Relaxed structures: CuMn2S4

The amount of N in CuMn2S4 was varied, by putting it in place of one S atom in cells of 28 and 14 atoms. In each cell the atoms and the lattice relaxed.

N substituting for S in CuMn2S4 (Fd-3m), 6.25% N, spin-polarized, relaxed in PBEsol:
28
Lattice="0.0149 -4.7252 -4.7252 0 -4.7355 4.7355 -9.4579 0.0149 0.0149" pbc="T T T"
S -8.35 -5.81 -3.607
S -1.12 -3.578 -3.578
Mn -8.282 -3.519 -3.519
S -5.993 -3.467 -3.467
Cu -2.104 -2.087 -2.087
S -1.24 -6.086 -1.351
S -6.097 -1.254 -1.254
Mn -3.495 -5.907 -1.171
S -8.217 -3.452 -1.24
Mn -5.894 -3.526 -1.184
S -8.35 -8.342 -1.075
S -5.8 -5.824 -1.089
S -3.567 -3.584 -1.122
Mn -8.516 -1.148 -1.148
N -0.988 -0.959 -0.959
Cu -0.034 -4.792 -0.057
Cu -4.772 -0.021 -0.021
Mn -1.176 -1.157 0.978
S -5.823 -3.633 1.103
Mn -5.894 -5.92 1.209
S -3.567 -5.858 1.152
Mn -3.541 -3.567 1.169
S -1.247 -3.494 1.241
S -3.472 -1.268 1.236
S -8.217 -5.976 1.283
Cu -7.098 -2.368 2.367
S -3.472 -3.5 3.467
Mn -1.176 -3.757 3.578

N substituting for S in CuMn2S4 (Fd-3m), 12.5% N, spin-polarized, relaxed in PBEsol:
14
Lattice="-0.018 4.6759 4.6759 4.6759 -0.018 4.6759 4.6759 4.6759 -0.018" pbc="T T T"
Mn 3.519 3.519 0.966
Mn 1.149 1.149 1.149
S 3.325 3.325 3.325
S 5.878 5.878 3.409
Mn 3.519 0.966 3.519
Mn 0.966 3.519 3.519
Cu 4.577 4.577 4.577
S 8.222 5.791 5.791
S 5.791 8.222 5.791
S 5.878 3.409 5.878
S 3.409 5.878 5.878
Cu 7.265 7.265 7.265
S 5.791 5.791 8.222
N 8.384 8.384 8.384
